Relaxed structures: amorphous Ti50La29Hf21 oxide

A learned potential made each cell by melting and quenching, and DFT then relaxed it at 0 K.

A cell of the glass, with its volume free (Hf7La10O63Ti17), relaxed in r2SCAN+rVV10:
97
Lattice="10.6893 0 0 0 10.6893 0 0 0 10.6893" pbc="T T T"
O 7.462 7.577 0.098
O 7.63 1.668 0.276
O 6.691 4.738 0.554
Ti 10.038 9.461 0.738
O 4.447 1 0.838
La 6.507 10.046 0.935
O 10.564 0.497 0.974
O 3.728 4.433 1.06
O 10.113 6.076 1.165
Hf 8.653 4.61 1.359
Ti 6.24 6.522 1.385
O 0.949 8.71 1.354
O 10.182 3.164 1.524
La 5.612 2.865 1.651
O 1.931 2.157 1.76
Ti 1.107 6.837 1.846
O 8.763 9.484 2.014
O 5.836 8.179 2.217
La 2.399 10.472 2.209
O 1.373 5.005 2.343
O 3.016 6.996 2.314
O 7.79 6.144 2.438
La 8.985 1.276 2.718
O 6.571 0.895 2.763
Ti 0.893 3.241 2.797
O 7.725 3.459 2.819
O 5.312 5.657 2.767
Hf 3.316 5.013 3.079
O 0.388 7.346 3.539
Hf 4.487 7.797 3.782
La 8.399 7.935 3.791
O 0.567 10.296 3.811
O 4.543 3.356 3.925
O 10.657 2.222 4.025
O 4.946 9.919 4.123
O 2.07 3.794 4.241
O 2.771 8.891 4.217
O 2.798 0.975 4.437
Ti 6.409 0.396 4.562
O 8.017 10.308 4.639
La 6.67 4.76 4.709
O 3.69 6.131 4.712
O 6.254 7.268 4.706
Ti 0.983 8.598 4.741
Ti 3.231 2.653 5.169
Ti 0.779 0.86 5.294
O 6.829 2.044 5.427
O 9.899 8.74 5.38
O 8.801 5.829 5.458
Hf 3.76 10.255 5.903
O 9.908 0.79 6.275
O 1.409 2.264 6.271
O 4.318 8.261 6.281
O 1.686 10.144 6.316
O 1.118 7.56 6.365
O 7.847 8.27 6.429
O 5.828 10.577 6.356
Ti 8.781 10.008 6.547
O 4.069 1.578 6.566
Ti 6.099 7.716 6.569
O 3.23 3.897 6.651
Hf 9.739 7.031 6.716
La 2.918 6.132 6.875
O 5.896 6.009 6.975
Ti 6.409 1.586 7.216
O 5.768 3.415 7.383
La 10.415 3.19 7.497
O 0.234 5.6 7.738
O 9.722 9.034 7.825
O 7.744 0.244 7.856
Ti 4.036 3.001 8.028
O 8.015 2.623 8.186
O 3.704 9.973 8.261
O 8.654 6.593 8.447
O 6.272 8.324 8.528
La 1.334 9.261 8.514
O 3.024 7.447 8.828
O 5.273 1.475 8.883
La 6.875 4.88 8.882
O 4.026 4.685 8.989
O 10.281 1.467 9.197
Ti 4.536 8.424 9.174
O 2.831 2.191 9.317
Ti 8.282 8.212 9.342
Ti 8.458 1.222 9.411
O 0.784 3.85 9.655
Ti 3.843 0.599 9.81
Hf 10.56 5.744 9.797
O 8.97 4.532 10.03
O 10.16 8.028 10.024
O 8.495 10 10.109
O 2.013 0.128 10.301
Ti 3.457 5.656 10.443
Hf 1.048 2.057 10.546
O 4.939 6.768 10.55
O 4.437 9.445 10.624
O 1.697 6.265 10.661

A cell of the glass, with its volume free (Hf7La10O63Ti17), relaxed in r2SCAN+rVV10:
97
Lattice="10.7913 0 0 0 10.7913 0 0 0 10.7913" pbc="T T T"
O 5.378 7.403 0.183
La 2.634 8.6 0.15
O 9.168 2.403 0.313
O 0.793 7.118 0.407
O 0.957 2.837 0.488
O 4.246 1.471 0.563
Ti 7.366 3.341 0.681
La 0.04 0.592 0.848
Ti 2.745 2.543 0.837
Ti 10.211 3.943 0.756
O 5.636 4.208 0.908
O 6.866 1.694 1.24
O 8.423 4.704 1.335
O 8.874 10.266 1.443
O 3.838 6.333 1.741
O 1.091 9.432 1.695
O 6.453 9.432 1.73
O 3.18 3.92 1.861
O 3.842 9.326 2.082
O 0.154 4.753 2.221
O 2.262 1.264 2.26
O 8.71 7.524 2.322
Hf 5.283 7.874 2.367
O 6.214 5.961 2.603
La 0.156 7.128 2.644
La 5.365 0.711 2.683
Ti 4.785 4.704 2.734
Ti 8.138 9.443 2.929
O 10.325 1.785 3.019
Hf 2.289 10.135 3.157
O 5.367 3.137 3.528
Ti 7.754 6.438 3.584
La 1.289 3.299 3.743
O 6.898 8.011 3.924
O 1.699 8.309 4.072
O 9.533 9.805 4.054
O 6.984 10.591 4.06
O 4.321 7.633 4.232
O 3.771 4.916 4.337
O 3.787 10.769 4.418
Ti 10.105 0.922 4.554
O 1.004 10.742 4.583
O 9.255 6.101 4.739
O 1.205 5.629 4.767
Ti 2.93 6.688 4.919
O 6.775 5.601 5.08
Ti 4.587 3.236 5.314
O 8.566 1.356 5.517
O 2.998 2.468 5.453
O 0.176 2.302 5.56
Ti 0.853 9.236 5.737
O 5.465 1.614 5.854
Hf 7.039 0.165 6.08
Ti 3.897 0.366 6.186
Ti 0.092 6.224 6.162
La 5.875 7.634 6.17
Ti 8.11 5.2 6.298
O 1.782 7.575 6.267
O 10.227 7.954 6.414
O 3.773 6.362 6.524
O 7.732 9.079 6.461
O 5.198 10.01 6.639
O 2.297 10.061 6.671
O 9.915 4.766 6.827
O 7.423 3.59 6.943
O 10.554 10.374 6.878
O 4.53 3.913 7.028
La 9.466 2.273 7.472
O 7.556 6.303 7.56
La 2.24 3.463 7.738
O 1.197 5.811 7.82
Ti 2.731 7.199 7.911
Hf 9.16 9.174 7.89
O 8.019 0.341 7.977
O 3.297 1.162 7.964
O 4.403 8.046 8.321
O 0.759 1.906 8.425
Hf 6.019 3.657 8.367
Hf 1.286 10.759 8.388
O 1.581 8.482 8.738
O 9.741 7.463 9.044
O 5.739 1.823 9.109
O 5.518 5.403 9.25
O 7.411 8.648 9.284
O 10.222 10.347 9.419
Ti 0.449 6.566 9.531
Ti 4.215 0.929 9.624
O 2.74 6.345 9.646
Ti 5.625 8.481 9.557
O 7.58 3.841 9.688
O 3.339 3.51 9.923
La 7.942 6.199 10.042
O 5.107 10.14 10.01
O 2.313 0.092 10.15
O 10.254 5.055 10.054
La 7.592 0.158 10.434
Hf 4.157 5.287 10.703

A cell of the glass, with its volume free (Hf8La10O67Ti18), relaxed in r2SCAN+rVV10:
103
Lattice="11.0306 0 0 0 11.0306 0 0 0 11.0306" pbc="T T T"
O 2.928 2.947 0.163
O 3.237 5.74 0.242
O 8.746 5.961 0.428
La 10.287 4.244 0.511
O 0.419 6.569 0.496
O 6.017 6.989 0.642
Ti 7.88 10.606 0.56
O 5.55 4.009 0.962
Hf 9.765 7.64 0.962
La 3.49 10.064 1.045
O 9.835 10.487 0.951
O 7.913 8.819 1.133
O 1.505 0.681 1.194
O 7.393 0.904 1.661
Ti 2.475 2.081 1.802
O 2.584 7.791 1.827
O 4.169 1.284 1.976
O 1.34 3.685 1.971
La 4.194 5.818 2.282
Ti 6.769 7.768 2.295
Hf 5.67 2.662 2.385
O 10.342 1.793 2.54
Hf 11.024 10.805 2.489
O 5.035 8.567 2.568
O 10.931 8.592 2.587
O 7.691 3.41 2.654
O 8.701 7.086 2.76
O 10.063 4.452 2.867
O 6.424 6.101 3.085
O 1.835 10.078 3.178
Hf 8.457 1.567 3.382
Ti 0.334 3.181 3.371
O 4.315 3.696 3.395
Ti 1.735 8.148 3.398
Hf 8.268 5.201 3.5
O 1.849 1.913 3.705
O 9.305 10.748 3.68
O 1.791 6.224 3.756
O 6.986 8.766 3.946
O 6.559 1.594 4.154
La 9.222 8.519 4.497
Ti 5.174 8.955 4.485
O 3.334 8.468 4.604
O 0.664 4.078 4.956
O 9.728 5.928 5.062
Ti 0.563 5.98 5.093
O 4.953 10.671 5.082
O 9.292 2.063 5.198
O 7.398 4.637 5.222
O 0.566 8.024 5.166
La 2.559 11.009 5.198
La 2.975 3.79 5.457
O 0.095 10.674 5.628
O 4.429 5.588 6.042
Hf 6.132 1.119 6.06
O 5.257 2.972 6.1
O 5.692 8.12 6.161
Ti 5.946 4.634 6.346
O 7.61 10.479 6.367
Hf 9.454 0.483 6.502
O 2.697 1.817 6.602
O 1.649 5.874 6.621
O 8.57 7.974 6.739
Ti 0.501 9.122 6.766
La 9.038 4.057 6.872
Ti 6.982 8.84 7.226
O 2.163 9.527 7.155
O 7.644 1.805 7.32
La 3.598 7.367 7.392
O 0.225 4.001 7.583
O 4.89 0.889 7.678
O 6.905 4.671 7.838
O 0.188 7.6 7.815
O 10.108 9.909 7.801
O 10 1.678 7.997
Ti 3.318 1.758 8.325
Ti 0.629 5.732 8.288
O 5.651 9.579 8.426
Ti 9.371 7.703 8.517
O 3.508 3.563 8.588
O 9.739 5.878 8.618
O 1.575 1.289 8.861
Ti 0.361 2.617 8.946
O 5.165 6.609 8.937
O 7.513 7.978 8.938
Ti 8.09 1.862 9.172
O 2.098 6.478 9.186
Ti 5.458 0.209 9.437
O 8.567 3.506 9.699
O 6.376 1.811 9.765
O 0.972 4.312 9.832
O 8.434 0.155 9.902
O 3.807 0.523 9.924
La 10.998 10.667 9.954
Hf 5.683 8.149 10.069
O 9.829 8.428 10.125
Ti 2.818 4.366 10.183
La 6.751 5.019 10.256
O 3.748 8.414 10.43
O 10.643 2.091 10.462
O 1.386 9.117 10.949
Ti 2.019 7.41 10.957
O 5.995 10.168 10.962

A cell of the glass, with its volume free (Hf7La10O63Ti17), relaxed in r2SCAN+rVV10:
97
Lattice="10.65 0 0 0 10.65 0 0 0 10.65" pbc="T T T"
O 8.755 8.249 0.09
Ti 6.277 0.823 0.153
O 2.037 8.859 0.222
O 8.106 5.551 0.448
O 4.207 7.711 0.377
O 9.393 2.543 0.648
O 2.009 3.19 0.812
Hf 3.707 4.36 0.812
Hf 0.105 8.781 0.933
Ti 0.18 3.635 1.003
O 6.296 9.54 1.044
La 6.5 7.122 1.146
O 2.321 0.745 1.193
O 2.508 5.951 1.429
O 10.243 6.915 1.563
La 7.483 3.657 1.74
O 5.335 5.095 1.686
O 6.734 1.235 1.904
O 9.776 10.338 1.86
La 3.484 9.571 2.039
O 4.231 2.712 2.115
Ti 7.886 9.92 2.106
Ti 2.565 2.087 2.523
O 10.068 4.418 2.51
O 0.52 2.06 2.749
O 8.08 8.251 2.677
O 1.264 8.77 2.658
O 7.53 5.711 3.256
Ti 10.078 0.707 3.44
O 2.139 3.845 3.419
Hf 9.433 6.437 3.369
O 8.264 0.153 3.727
O 3.217 0.798 3.69
La 3.15 5.915 3.844
La 5.6 1.429 3.946
O 5.514 9.578 3.982
O 6.929 3.358 4.186
O 0.971 6.513 4.205
Hf 0.343 3.517 4.319
O 5.293 6.789 4.409
Ti 1.088 8.355 4.464
O 0.369 10.281 4.53
Ti 6.277 5.093 4.564
O 2.945 8.477 4.682
O 9.685 2.038 4.806
O 9.701 7.828 4.845
O 4.496 4.201 4.932
O 9.688 4.975 4.964
Ti 5.364 8.462 5.345
O 1.72 2.591 5.682
La 8.998 9.778 5.949
La 2.527 0.157 5.974
O 7.127 0.786 5.98
O 4.422 1.755 6.157
O 7.059 5.244 6.178
O 6.991 8.205 6.227
Ti 3.422 3.372 6.292
La 8.285 3.119 6.399
O 2.397 5.369 6.487
O 0.928 8.54 6.571
La 0.039 6.163 6.743
O 4.739 9.858 6.672
O 10.496 3.765 7.094
O 0.475 0.439 7.187
Ti 5.859 0.784 7.169
O 4.892 7.012 7.306
O 4.349 4.245 7.635
Ti 0.674 2.226 7.663
O 6.358 2.535 7.716
Hf 6.966 6.639 7.713
Ti 3.496 5.972 7.845
O 2.54 2.341 7.949
O 9.214 9.054 8.122
O 9.178 1.762 8.303
O 8.875 6.232 8.393
O 2.59 7.579 8.536
Hf 0.941 9.175 8.528
O 2.557 10.428 8.669
O 6.456 10.596 8.738
Ti 5.645 3.596 8.99
La 4.516 9.045 9.004
O 6.295 5.242 9.061
O 6.694 7.985 9.229
Ti 8.022 9.292 9.437
O 0.731 2.036 9.602
O 3.325 5.488 9.7
O 0.4 7.488 9.744
Ti 9.665 1.262 9.918
Hf 2.738 1.508 9.936
O 4.13 3.025 9.966
O 10.575 10.229 9.982
O 6.606 2.599 10.349
O 0.041 4.868 10.35
Ti 9.52 6.287 10.262
O 4.487 0.404 10.471
O 8.132 0.208 10.564
Ti 2.512 7.019 10.56

A cell of the glass, with its volume free (Hf7La10O63Ti17), relaxed in r2SCAN+rVV10:
97
Lattice="10.7728 0 0 0 10.7728 0 0 0 10.7728" pbc="T T T"
Hf 4.222 6.136 0.013
O 5.791 2.698 0.103
Ti 7.244 4.318 0.086
O 8.452 5.874 0.064
O 2.862 7.632 0.299
O 2.203 10.471 0.348
O 5.377 0.121 0.504
Ti 9.444 7.445 0.543
Hf 3.935 9.371 0.548
O 8.49 8.901 0.714
O 5.961 5.384 0.835
O 8.416 3.214 0.914
La 10.752 3.726 0.861
Ti 4.136 3.348 1.066
O 0.462 7.787 1.082
La 8.608 0.713 1.4
O 2.764 2.436 1.589
O 3.636 5.072 1.761
La 6.862 7.536 2.017
O 10.502 1.749 2.148
O 4.577 7.596 2.422
O 6.769 9.983 2.485
O 3.829 10.26 2.5
La 1.573 0.539 2.6
O 9.322 6.774 2.575
O 5.487 2.267 2.705
Ti 5.413 0.406 2.783
O 0.388 5.005 2.891
Hf 0.752 7.099 2.98
Ti 4.255 5.932 3.328
O 6.278 5.677 3.601
O 1.222 9.033 3.567
O 2.522 6.49 3.696
O 7.968 0.936 3.753
O 8.078 3.771 3.973
Hf 6.089 3.532 4.239
O 4.177 4.213 4.151
Hf 9.367 5.283 4.172
O 9.26 9.348 4.219
Ti 7.555 10.032 4.434
O 2.346 1.699 4.491
O 6.697 8.249 4.458
La 3.775 8.807 4.534
O 5.436 10.689 4.593
La 1.884 4.107 4.662
O 0.178 6.956 4.955
O 10.403 3.995 5.231
O 4.575 6.706 5.2
Ti 0.028 9.184 5.179
Ti 6.589 6.654 5.328
O 0.315 0.249 5.396
La 9.221 1.998 5.424
O 8.355 6.205 5.649
O 6.015 2.216 5.82
O 6.057 4.738 6.037
Ti 1.867 1.106 6.138
O 2.018 8.798 6.087
O 7.568 10.558 6.21
O 3.504 0.383 6.632
O 2.528 5.837 6.606
Hf 5.591 0.297 6.737
O 1.54 2.729 6.731
Ti 1.013 7.089 6.802
O 10.303 8.547 6.852
O 4.669 9.066 6.895
Ti 4.408 5.821 6.975
O 8.061 3.223 7.115
O 6.155 6.873 7.151
Ti 6.072 3.413 7.372
O 4.287 4.102 7.583
O 0.174 5.816 7.655
Ti 2.864 9.48 7.719
O 9.712 1.306 7.775
O 1.533 10.762 8.129
O 5.429 1.805 8.219
La 8.665 5.968 8.16
O 1.846 7.924 8.427
La 1.901 4.117 8.54
La 8.97 9.822 8.538
Hf 5.703 8.295 8.636
O 6.344 10.28 8.565
Ti 8.826 2.55 8.661
O 4.29 6.551 8.746
O 7.661 7.967 8.808
O 6.996 4.201 9.024
O 9.903 3.832 9.255
O 3.889 9.515 9.267
O 10.18 7.664 9.614
O 7.858 1.273 9.824
Ti 1.135 0.565 9.865
Ti 6.03 1.145 9.883
O 1.276 2.332 10.032
Ti 1.221 7.317 10.117
O 3.703 4.194 10.246
O 1.276 5.579 10.346
O 10.277 0.072 10.377
O 5.447 7.951 10.699

A cell of the glass, with its volume free (Hf7La10O63Ti17), relaxed in r2SCAN+rVV10:
97
Lattice="10.7934 0 0 0 10.7934 0 0 0 10.7934" pbc="T T T"
Hf 0.461 3.77 0.16
La 8.059 5.572 0.391
O 9.569 7.582 0.445
La 3.787 5.565 0.452
Ti 7.885 8.753 0.473
O 2.823 10.043 0.454
Ti 1.172 10.744 0.503
O 9.903 0.88 0.743
Ti 0.65 7.567 1.049
O 9.046 3.483 1.055
Ti 5.779 2.564 1.158
O 5.597 4.441 1.539
O 0.358 5.63 1.457
O 0.316 9.31 1.513
O 4.396 1.618 1.633
La 4.562 9.013 1.609
O 7.019 7.833 1.758
O 8.584 9.787 1.841
O 1.018 3.28 2.003
O 2.388 7.551 2.073
O 1.224 0.614 2.308
O 6.978 2.388 2.656
O 4.655 6.717 2.738
Hf 10.117 0.034 2.761
Ti 8.544 3.272 2.917
O 2.781 4.894 2.944
O 7.756 5.166 2.866
Ti 0.814 4.832 3.081
La 2.67 2.092 3.159
Ti 5.906 5.363 3.228
O 9.865 1.997 3.329
Ti 7.528 9.211 3.323
Ti 2.846 6.662 3.638
O 5.817 9.601 3.596
O 9.994 4.489 3.918
O 8.258 0.018 4.01
O 1.086 6.376 4.181
O 10.604 9.56 4.301
O 5.552 4.133 4.502
O 6.305 6.473 4.735
O 2.372 0.162 4.782
O 8.313 3.179 4.939
O 1.255 3.309 4.91
O 8.077 8.437 4.929
O 2.897 8.123 5.141
Ti 10.155 2.739 5.188
La 8.601 5.917 5.233
O 3.81 2.417 5.349
O 3.582 5.627 5.475
La 6.397 1.994 5.551
Hf 1.265 9.395 5.639
Ti 8.91 10.135 5.722
O 10.072 0.991 5.793
La 5.594 8.751 5.894
Ti 5.526 5.297 6.128
O 4.793 0.137 6.242
Ti 3.207 0.868 6.249
Hf 2.64 3.894 6.312
O 7.45 10.639 6.633
Ti 2.586 6.798 6.738
O 6.891 4.305 6.787
O 10.124 9.472 6.945
O 10.165 3.325 6.968
O 6.249 6.79 7.119
O 1.317 8.012 7.221
O 1.978 10.548 7.218
O 1.691 5.32 7.298
O 9.284 5.946 7.42
O 4.485 4.277 7.498
O 2.432 2.307 7.619
O 3.866 7.309 7.861
O 6.184 2.078 8.003
La 10.762 0.897 8.121
O 5.65 9.306 8.24
Ti 9.437 4.355 8.344
Ti 6.029 3.834 8.622
La 10.24 7.695 8.787
Hf 6.351 0.268 8.999
Hf 5.842 7.405 8.99
La 2.92 9.22 9.06
O 8.488 0.566 9.16
O 7.864 3.939 9.239
O 4.27 0.624 9.265
Hf 3.208 2.308 9.505
O 10.134 2.726 9.535
O 7.745 7.66 9.627
O 0.605 9.996 9.626
O 5.909 5.524 9.74
O 10.21 5.24 9.773
O 4.88 3.246 10.142
O 2.266 4.143 10.195
O 1.397 7.448 10.248
O 1.579 1.67 10.447
Ti 8.764 1.795 10.535
O 4.442 7.718 10.483
O 6.469 9.802 10.733
O 6.87 1.645 10.765
